Relaxed surfaces of Cs6Tl2YTe4F23 (P2/m)

Miller indices refer to the conventional cell with roughly a = 28.5 Å, b = 6.5 Å, c = 4.4 Å, beta = 95.1°. A slab's termination, or an adsorbate's site, needn't be the most stable one. Unless it was free, the lattice is the bulk crystal's, which may come from another functional.

A (100) slab (12 Cs, 46 F, 8 Te, 4 Tl and 2 Y atoms), relaxed in r2SCAN+rVV10 with the first 48 atoms held:
72
Lattice="6.4603 0 0 0 8.7452 0 0 0 44.7934" pbc="T T F"
Cs 0 3.116 12.33
Cs 0 7.489 12.33
F 1.508 0.899 14.068
F 4.953 0.899 14.068
F 1.508 5.272 14.068
F 4.953 5.272 14.068
Te 0 0.902 15.576
Cs 3.23 3.084 15.573
Te 0 5.275 15.576
Cs 3.23 7.457 15.573
F 1.512 0.905 17.083
F 4.948 0.905 17.083
F 1.512 5.277 17.083
F 4.948 5.277 17.083
Cs 0 3.091 18.79
Cs 0 7.464 18.79
F 1.512 0.905 20.498
F 4.948 0.905 20.498
F 1.512 5.277 20.498
F 4.948 5.277 20.498
Te 0 0.908 22.005
Cs 3.23 3.098 22.008
Te 0 5.28 22.005
Cs 3.23 7.471 22.008
F 1.508 0.911 23.513
F 4.953 0.911 23.513
F 1.508 5.283 23.513
F 4.953 5.283 23.513
Cs 0 3.066 25.251
Cs 0 7.439 25.251
F 1.816 0.719 26.568
F 4.644 0.719 26.568
F 1.816 5.091 26.568
F 4.644 5.091 26.568
Te 3.23 1.706 27.599
Te 3.23 6.079 27.599
F 3.23 0.08 28.535
F 3.23 4.452 28.535
F 1.819 2.088 28.903
F 4.641 2.088 28.903
F 1.819 6.461 28.903
F 4.641 6.461 28.903
Tl 0 4.267 29.391
Tl 0 8.64 29.391
F 1.495 4.362 31.463
F 4.966 4.362 31.463
F 1.495 8.735 31.463
F 4.966 8.735 31.463
Tl 0 4.048 7.608
F 1.787 5.753 8.254
F 4.673 5.753 8.254
F 1.805 2.677 9.123
F 4.656 2.677 9.123
Te 3.23 5.333 9.63
F 3.23 7.21 9.757
Te 3.23 1.424 9.866
F 1.834 0.738 11.023
F 4.627 0.738 11.023
F 1.818 5.501 10.988
F 4.642 5.501 10.988
F 3.23 2.786 11.181
Cs 3.23 2.176 32.257
F 0 6.557 32.569
Cs 3.23 6.552 32.636
F 0 2.185 33.102
Y 0 4.417 33.06
Y 0 8.7 33.061
F 1.456 4.909 34.503
F 5.005 4.909 34.503
F 1.457 8.206 34.502
F 5.004 8.206 34.502
Tl 0 6.559 35.971

A (100) slab (12 Cs, 46 F, 8 Te, 4 Tl and 2 Y atoms), relaxed in r2SCAN+rVV10 with the first 54 atoms held:
72
Lattice="6.4603 0 0 0 8.7452 0 0 0 44.7934" pbc="T T F"
F 1.508 0.911 12.913
F 4.953 0.911 12.913
F 1.508 5.283 12.913
F 4.953 5.283 12.913
Cs 0 3.066 14.65
Cs 0 7.439 14.65
F 1.816 0.719 15.967
F 4.644 0.719 15.967
F 1.816 5.091 15.967
F 4.644 5.091 15.967
Te 3.23 1.706 16.998
Te 3.23 6.079 16.998
F 3.23 0.08 17.935
F 3.23 4.452 17.935
F 1.819 2.088 18.303
F 4.641 2.088 18.303
F 1.819 6.461 18.303
F 4.641 6.461 18.303
Tl 0 4.267 18.79
Tl 0 8.64 18.79
F 1.495 4.362 20.863
F 4.966 4.362 20.863
F 1.495 8.735 20.863
F 4.966 8.735 20.863
Y 0 0 22.397
F 0 2.186 22.397
Cs 3.23 2.186 22.397
Y 0 4.373 22.397
F 0 6.559 22.397
Cs 3.23 6.559 22.397
F 1.495 0.01 23.931
F 4.966 0.01 23.931
F 1.495 4.383 23.931
F 4.966 4.383 23.931
Tl 0 0.105 26.003
Tl 0 4.478 26.003
F 1.819 2.285 26.491
F 4.641 2.285 26.491
F 1.819 6.657 26.491
F 4.641 6.657 26.491
F 3.23 4.293 26.858
F 3.23 8.666 26.858
Te 3.23 2.666 27.795
Te 3.23 7.039 27.795
F 1.816 3.654 28.826
F 4.644 3.654 28.826
F 1.816 8.027 28.826
F 4.644 8.027 28.826
Cs 0 1.306 30.143
Cs 0 5.679 30.143
F 1.508 3.462 31.881
F 4.953 3.462 31.881
F 1.508 7.835 31.881
F 4.953 7.835 31.881
Cs 0 7.467 8.478
F 1.541 0.763 9.914
F 4.92 0.763 9.914
F 1.54 5.431 9.914
F 4.92 5.431 9.914
Cs 3.23 3.104 11.159
Te 0 0.885 11.408
Te 0 5.308 11.41
Cs 3.23 7.476 11.618
Cs 3.23 5.642 33.175
Te 0 3.487 33.385
Te 0 7.81 33.383
Cs 3.23 1.269 33.634
F 1.541 3.61 34.88
F 4.92 3.61 34.88
F 1.54 7.686 34.88
F 4.92 7.686 34.88
Cs 0 5.651 36.315

A (100) slab (12 Cs, 46 F, 8 Te, 4 Tl and 2 Y atoms), relaxed in r2SCAN+rVV10 with the first 50 atoms held:
72
Lattice="6.4603 0 0 0 8.7452 0 0 0 44.7934" pbc="T T F"
F 1.512 0.905 12.943
F 4.948 0.905 12.943
F 1.512 5.277 12.943
F 4.948 5.277 12.943
Cs 0 3.091 14.65
Cs 0 7.464 14.65
F 1.512 0.905 16.358
F 4.948 0.905 16.358
F 1.512 5.277 16.358
F 4.948 5.277 16.358
Te 0 0.908 17.865
Cs 3.23 3.098 17.868
Te 0 5.28 17.865
Cs 3.23 7.471 17.868
F 1.508 0.911 19.373
F 4.953 0.911 19.373
F 1.508 5.283 19.373
F 4.953 5.283 19.373
Cs 0 3.066 21.111
Cs 0 7.439 21.111
F 1.816 0.719 22.428
F 4.644 0.719 22.428
F 1.816 5.091 22.428
F 4.644 5.091 22.428
Te 3.23 1.706 23.459
Te 3.23 6.079 23.459
F 3.23 0.08 24.395
F 3.23 4.452 24.395
F 1.819 2.088 24.763
F 4.641 2.088 24.763
F 1.819 6.461 24.763
F 4.641 6.461 24.763
Tl 0 4.267 25.251
Tl 0 8.64 25.251
F 1.495 4.362 27.323
F 4.966 4.362 27.323
F 1.495 8.735 27.323
F 4.966 8.735 27.323
Y 0 0 28.857
F 0 2.186 28.857
Cs 3.23 2.186 28.857
Y 0 4.373 28.857
F 0 6.559 28.857
Cs 3.23 6.559 28.857
F 1.495 0.01 30.391
F 4.966 0.01 30.391
F 1.495 4.383 30.391
F 4.966 4.383 30.391
Tl 0 0.105 32.463
Tl 0 4.478 32.463
Cs 0 7.455 8.51
F 1.538 0.747 9.944
F 4.923 0.747 9.944
F 1.538 5.419 9.944
F 4.922 5.419 9.944
Cs 3.23 3.086 11.201
Te 0 0.875 11.441
Te 0 5.299 11.441
Cs 3.23 7.46 11.648
F 1.804 2.315 33.116
F 4.656 2.315 33.116
F 1.728 6.672 33.227
F 4.733 6.672 33.227
F 3.23 4.315 33.395
F 3.23 8.646 33.469
Te 3.23 2.724 34.404
Te 3.23 7.061 34.461
F 1.878 3.796 35.431
F 4.582 3.796 35.431
F 1.885 8.046 35.536
F 4.575 8.046 35.536
Cs 0 5.823 36.105

A (100) slab (24 Cs, 92 F, 16 Te, 8 Tl and 4 Y atoms), relaxed in r2SCAN+rVV10 with the first 76 atoms held:
144
Lattice="6.4603 0 0 0 8.7452 0 0 0 73.2068" pbc="T T F"
F 1.816 0.719 22.428
F 4.644 0.719 22.428
F 1.816 5.091 22.428
F 4.644 5.091 22.428
Te 3.23 1.706 23.459
Te 3.23 6.079 23.459
F 3.23 0.08 24.395
F 3.23 4.452 24.395
F 1.819 2.088 24.763
F 4.641 2.088 24.763
F 1.819 6.461 24.763
F 4.641 6.461 24.763
Tl 0 4.267 25.251
Tl 0 8.64 25.251
F 1.495 4.362 27.323
F 4.966 4.362 27.323
F 1.495 8.735 27.323
F 4.966 8.735 27.323
Y 0 0 28.857
F 0 2.186 28.857
Cs 3.23 2.186 28.857
Y 0 4.373 28.857
F 0 6.559 28.857
Cs 3.23 6.559 28.857
F 1.495 0.01 30.391
F 4.966 0.01 30.391
F 1.495 4.383 30.391
F 4.966 4.383 30.391
Tl 0 0.105 32.463
Tl 0 4.478 32.463
F 1.819 2.285 32.951
F 4.641 2.285 32.951
F 1.819 6.657 32.951
F 4.641 6.657 32.951
F 3.23 4.293 33.319
F 3.23 8.666 33.319
Te 3.23 2.666 34.256
Te 3.23 7.039 34.256
F 1.816 3.654 35.286
F 4.644 3.654 35.286
F 1.816 8.027 35.286
F 4.644 8.027 35.286
Cs 0 1.306 36.603
Cs 0 5.679 36.603
F 1.508 3.462 38.341
F 4.953 3.462 38.341
F 1.508 7.835 38.341
F 4.953 7.835 38.341
Cs 3.23 1.275 39.847
Te 0 3.465 39.849
Cs 3.23 5.647 39.847
Te 0 7.838 39.849
F 1.512 3.468 41.356
F 4.948 3.468 41.356
F 1.512 7.84 41.356
F 4.948 7.84 41.356
Cs 0 1.281 43.064
Cs 0 5.654 43.064
F 1.512 3.468 44.772
F 4.948 3.468 44.772
F 1.512 7.84 44.772
F 4.948 7.84 44.772
Cs 3.23 1.288 46.281
Te 0 3.471 46.279
Cs 3.23 5.661 46.281
Te 0 7.843 46.279
F 1.508 3.474 47.787
F 4.953 3.474 47.787
F 1.508 7.846 47.787
F 4.953 7.846 47.787
Cs 0 1.257 49.524
Cs 0 5.629 49.524
F 1.816 3.282 50.841
F 4.644 3.282 50.841
F 1.816 7.654 50.841
F 4.644 7.654 50.841
Cs 0 7.473 8.48
F 1.557 0.7 9.948
F 4.903 0.7 9.948
F 1.558 5.502 9.948
F 4.903 5.502 9.948
Cs 3.23 3.1 11.167
Te 0 0.91 11.424
Te 0 5.29 11.424
Cs 3.23 7.472 11.689
F 1.486 1.035 12.935
F 4.975 1.035 12.935
F 1.486 5.163 12.934
F 4.974 5.163 12.934
Cs 0 7.472 14.63
Cs 0 3.1 14.678
F 1.515 0.858 16.362
F 4.945 0.858 16.362
F 1.516 5.342 16.363
F 4.945 5.342 16.363
Cs 3.23 3.102 17.835
Te 0 0.902 17.866
Te 0 5.295 17.866
Cs 3.23 7.475 17.912
F 1.506 0.941 19.375
F 4.954 0.941 19.375
F 1.504 5.253 19.376
F 4.956 5.253 19.376
Cs 0 3.066 21.117
Cs 0 7.439 21.108
Te 3.23 4.259 51.877
Te 3.23 8.632 51.881
F 3.23 2.623 52.803
F 3.23 6.996 52.802
F 1.845 0.263 53.219
F 4.615 0.263 53.219
F 1.814 4.624 53.176
F 4.646 4.624 53.176
Tl 0 6.763 53.551
Tl 0 2.488 53.763
F 1.466 6.734 55.605
F 4.995 6.734 55.605
F 1.479 2.625 55.825
F 4.981 2.625 55.825
Cs 3.23 0.261 56.516
F 0 0.289 56.968
Y 0 6.827 57.159
Y 0 2.454 57.375
F 0 4.665 57.558
Cs 3.23 4.658 57.939
F 1.496 7.048 58.678
F 4.964 7.048 58.678
F 1.466 2.413 58.929
F 4.994 2.413 58.929
Tl 0 7.208 60.714
Tl 0 2.81 60.997
F 1.845 5.033 61.276
F 4.615 5.033 61.276
F 3.23 7.049 61.67
F 1.683 0.619 61.76
F 4.777 0.619 61.76
F 3.23 2.571 61.891
Te 3.23 5.427 62.621
Te 3.23 1.021 62.939
F 1.86 6.451 63.667
F 4.601 6.451 63.667
F 1.902 2.03 63.999
F 4.558 2.03 63.999
Cs 0 8.48 64.402

A (100) slab (24 Cs, 92 F, 16 Te, 8 Tl and 4 Y atoms), relaxed in r2SCAN+rVV10 with the first 78 atoms held:
144
Lattice="6.4603 0 0 0 8.7452 0 0 0 73.2068" pbc="T T F"
Y 0 0 22.397
F 0 2.186 22.397
Cs 3.23 2.186 22.397
Y 0 4.373 22.397
F 0 6.559 22.397
Cs 3.23 6.559 22.397
F 1.495 0.01 23.931
F 4.966 0.01 23.931
F 1.495 4.383 23.931
F 4.966 4.383 23.931
Tl 0 0.105 26.003
Tl 0 4.478 26.003
F 1.819 2.285 26.491
F 4.641 2.285 26.491
F 1.819 6.657 26.491
F 4.641 6.657 26.491
F 3.23 4.293 26.858
F 3.23 8.666 26.858
Te 3.23 2.666 27.795
Te 3.23 7.039 27.795
F 1.816 3.654 28.826
F 4.644 3.654 28.826
F 1.816 8.027 28.826
F 4.644 8.027 28.826
Cs 0 1.306 30.143
Cs 0 5.679 30.143
F 1.508 3.462 31.881
F 4.953 3.462 31.881
F 1.508 7.835 31.881
F 4.953 7.835 31.881
Cs 3.23 1.275 33.386
Te 0 3.465 33.389
Cs 3.23 5.647 33.386
Te 0 7.838 33.389
F 1.512 3.468 34.896
F 4.948 3.468 34.896
F 1.512 7.84 34.896
F 4.948 7.84 34.896
Cs 0 1.281 36.603
Cs 0 5.654 36.603
F 1.512 3.468 38.311
F 4.948 3.468 38.311
F 1.512 7.84 38.311
F 4.948 7.84 38.311
Cs 3.23 1.288 39.821
Te 0 3.471 39.818
Cs 3.23 5.661 39.821
Te 0 7.843 39.818
F 1.508 3.474 41.326
F 4.953 3.474 41.326
F 1.508 7.846 41.326
F 4.953 7.846 41.326
Cs 0 1.257 43.064
Cs 0 5.629 43.064
F 1.816 3.282 44.381
F 4.644 3.282 44.381
F 1.816 7.654 44.381
F 4.644 7.654 44.381
Te 3.23 4.269 45.411
Te 3.23 8.642 45.411
F 3.23 2.643 46.348
F 3.23 7.015 46.348
F 1.819 0.278 46.716
F 4.641 0.278 46.716
F 1.819 4.651 46.716
F 4.641 4.651 46.716
Tl 0 2.458 47.204
Tl 0 6.83 47.204
F 1.495 2.553 49.276
F 4.966 2.553 49.276
F 1.495 6.925 49.276
F 4.966 6.925 49.276
F 0 0.377 50.81
Cs 3.23 0.377 50.81
Y 0 2.563 50.81
F 0 4.749 50.81
Cs 3.23 4.749 50.81
Y 0 6.936 50.81
Cs 0 7.843 8.527
F 1.574 5.781 9.834
F 4.886 5.781 9.834
F 1.532 0.859 10.211
F 4.928 0.859 10.211
Cs 3.23 3.21 11.177
Te 0 5.385 11.24
Te 0 1.063 11.726
Cs 3.23 7.562 11.802
F 1.463 5.083 12.758
F 4.997 5.083 12.758
F 1.516 1.18 13.199
F 4.944 1.18 13.199
Cs 0 7.239 14.501
Cs 0 3.33 14.857
F 1.901 0 15.974
F 4.559 0 15.974
F 1.828 5.423 16.106
F 4.632 5.423 16.106
Te 3.23 1.418 16.369
F 1.72 2.347 17.23
F 4.74 2.347 17.23
Te 3.23 6.269 17.295
F 3.23 0.537 18.026
F 3.23 4.565 18.049
F 1.775 6.542 18.624
F 4.685 6.542 18.624
Tl 0 0.057 18.773
Tl 0 4.305 18.785
F 1.487 0.043 20.853
F 4.973 0.043 20.853
F 1.5 4.33 20.871
F 4.961 4.33 20.871
F 1.5 2.605 52.336
F 4.961 2.605 52.336
F 1.487 6.892 52.354
F 4.973 6.892 52.354
Tl 0 2.631 54.421
Tl 0 6.879 54.433
F 1.775 0.393 54.583
F 4.685 0.393 54.583
F 3.23 2.37 55.158
F 3.23 6.398 55.181
Te 3.23 0.667 55.912
F 1.72 4.588 55.977
F 4.74 4.588 55.977
Te 3.23 5.517 56.838
F 1.828 1.512 57.1
F 4.632 1.512 57.1
F 1.901 6.936 57.233
F 4.559 6.936 57.233
Cs 0 3.605 58.35
Cs 0 8.441 58.706
F 1.516 5.756 60.008
F 4.944 5.756 60.008
F 1.463 1.852 60.449
F 4.997 1.852 60.449
Cs 3.23 8.119 61.405
Te 0 5.873 61.481
Te 0 1.551 61.967
Cs 3.23 3.726 62.03
F 1.532 6.077 62.996
F 4.928 6.077 62.996
F 1.574 1.155 63.373
F 4.886 1.155 63.373
Cs 0 7.837 64.68

A (110) slab (12 Cs, 46 F, 8 Te, 4 Tl and 2 Y atoms), relaxed in r2SCAN+rVV10 with the first 29 atoms held:
72
Lattice="4.3726 0 0 2.5629 29.1386 0 0 0 30.4309" pbc="T T F"
F 3.468 12.523 12.847
F 2.553 27.312 13.027
Tl 4.478 3.517 13.344
F 4.651 24.743 13.278
Cs 5.661 17.706 13.431
F 3.462 9.582 13.511
F 3.282 22.467 13.798
Y 0 0 14.144
F 2.186 0 14.144
F 3.654 6.672 14.49
F 3.474 19.556 14.776
Cs 1.275 11.432 14.857
Tl 2.458 25.622 14.943
F 2.285 4.395 15.01
F 4.383 1.827 15.261
F 3.468 16.615 15.441
Cs 5.629 21.585 15.861
F 2.553 27.974 15.941
Te 2.666 5.98 16.097
F 3.468 13.285 16.198
F 4.293 5.067 16.304
Te 3.471 18.42 16.581
F 4.651 25.55 16.825
F 3.462 10.346 16.871
F 3.654 7.299 17.247
Cs 2.186 0.716 17.294
Cs 5.654 15.285 17.294
F 3.282 23.272 17.34
F 2.285 5.021 17.762
F 0.643 4.215 8.413
F 3.328 18.5 8.713
Cs 1.064 9.624 8.882
F 4.933 6.772 9.406
F 3.388 15.143 9.399
Te 3.925 5.046 9.776
F 3.227 11.579 9.756
Cs 5.54 20.041 9.766
Te 3.407 17.04 10.287
F 3.56 3.3 10.541
F 4.508 24.395 10.613
F 3.249 8.862 10.665
F 1.148 4.786 10.783
Cs 5.591 13.929 10.948
F 3.103 22.034 10.943
Cs 4.741 27.844 11.2
F 3.471 5.812 11.593
F 3.449 18.807 11.591
Te 3.357 10.721 11.743
F 3.49 15.96 12.136
Te 4.172 23.224 12.126
F 2.547 24.17 12.107
F 4.416 0.848 12.194
Cs 1.28 7.55 12.505
F 3.476 20.259 17.754
Te 3.471 12.195 18.061
F 2.621 25.523 18.23
Te 4.237 24.597 18.51
Cs 1.288 9.19 18.631
F 3.471 17.523 18.558
F 4.402 2.616 18.769
F 3.474 14.126 18.91
F 6.891 28.867 19.397
Tl 4.492 4.899 19.515
Cs 5.663 19.241 19.501
F 4.572 26.23 19.558
F 3.48 10.81 19.677
F 3.188 23.859 19.999
F 2.184 1.475 20.456
Y 4.371 1.506 20.689
Tl 6.751 27.06 21.064
F 4.345 3.49 21.463
F 0.016 0.058 22.233

A (110) slab (18 Cs, 69 F, 12 Te, 6 Tl and 3 Y atoms), relaxed in r2SCAN+rVV10 with the first 47 atoms held:
108
Lattice="4.3726 0 0 2.5629 29.1386 0 0 0 36.7304" pbc="T T F"
F 3.654 6.672 14.49
F 3.474 19.556 14.776
Cs 1.275 11.432 14.857
Tl 2.458 25.622 14.943
F 2.285 4.395 15.01
F 4.383 1.827 15.261
F 3.468 16.615 15.441
Cs 5.629 21.585 15.861
F 2.553 27.974 15.941
Te 2.666 5.98 16.097
F 3.468 13.285 16.198
F 4.293 5.067 16.304
Te 3.471 18.42 16.581
F 4.651 25.55 16.825
F 3.462 10.346 16.871
F 3.654 7.299 17.247
Cs 2.186 0.716 17.294
Cs 5.654 15.285 17.294
F 3.282 23.272 17.34
F 3.474 20.225 17.717
F 2.285 5.021 17.762
Te 3.465 12.151 18.006
F 2.643 25.504 18.283
F 3.468 17.286 18.389
Te 4.269 24.59 18.491
F 4.383 2.597 18.646
Cs 1.306 8.986 18.726
F 3.468 13.955 19.147
F 2.553 28.744 19.326
Tl 4.478 4.949 19.644
F 4.651 26.176 19.577
Cs 5.661 19.139 19.73
F 3.462 11.015 19.811
F 3.282 23.899 20.098
F 2.186 1.432 20.443
Y 4.373 1.432 20.443
F 3.654 8.104 20.789
F 3.474 20.989 21.076
Cs 1.275 12.865 21.157
Tl 2.458 27.054 21.243
F 2.285 5.828 21.31
F 4.383 3.259 21.561
F 3.468 18.048 21.74
F 4.362 0.268 22.241
Cs 5.629 23.017 22.161
Te 2.666 7.413 22.396
F 3.468 14.717 22.497
F 0.644 4.315 8.355
F 3.453 18.693 8.719
Cs 1.053 9.684 8.839
F 3.457 15.247 9.264
F 4.938 6.855 9.373
Te 3.924 5.132 9.723
F 3.227 11.651 9.699
Cs 5.647 20.177 9.867
Te 3.461 17.135 10.198
F 3.557 3.38 10.477
F 4.554 24.755 10.523
F 3.217 8.926 10.64
F 1.145 4.859 10.733
Cs 1.269 14.021 10.794
F 3.284 22.3 10.888
Cs 4.737 27.82 11.204
F 3.471 5.884 11.548
F 3.471 18.828 11.576
Te 3.378 10.807 11.687
F 3.466 15.982 12.008
Te 4.282 23.569 12.049
F 2.606 24.432 12.011
F 4.417 0.98 12.256
Cs 1.281 7.603 12.499
F 3.559 12.6 12.769
F 2.544 27.311 13.004
Tl 4.466 3.538 13.228
F 4.649 25.144 13.201
Cs 5.656 17.632 13.384
F 3.498 9.72 13.494
F 3.435 22.757 13.69
F 4.753 29.054 14.09
Y 0.004 0.023 14.16
F 4.296 6.496 22.6
Te 3.498 19.821 22.839
F 3.463 11.85 23.047
F 4.644 26.815 23.058
F 3.653 8.71 23.555
Cs 5.672 16.555 23.619
F 3.318 24.552 23.553
Cs 2.177 2.17 23.745
F 2.296 6.403 24.049
F 3.53 21.629 24.078
Te 3.484 13.59 24.343
F 2.611 26.804 24.459
Cs 1.309 10.565 24.841
F 3.527 18.855 24.777
Te 4.23 25.888 24.752
F 4.39 3.971 25.173
F 3.494 15.499 25.252
F 4.328 1.134 25.773
Tl 4.498 6.261 25.836
Cs 5.713 20.583 25.765
F 4.548 27.525 25.806
F 3.504 12.129 25.894
F 3.158 25.133 26.219
F 2.176 2.859 26.894
Y 4.363 2.883 27.109
Tl 6.736 28.407 27.336
F 4.349 4.886 27.83
F 4.37 1.375 28.595
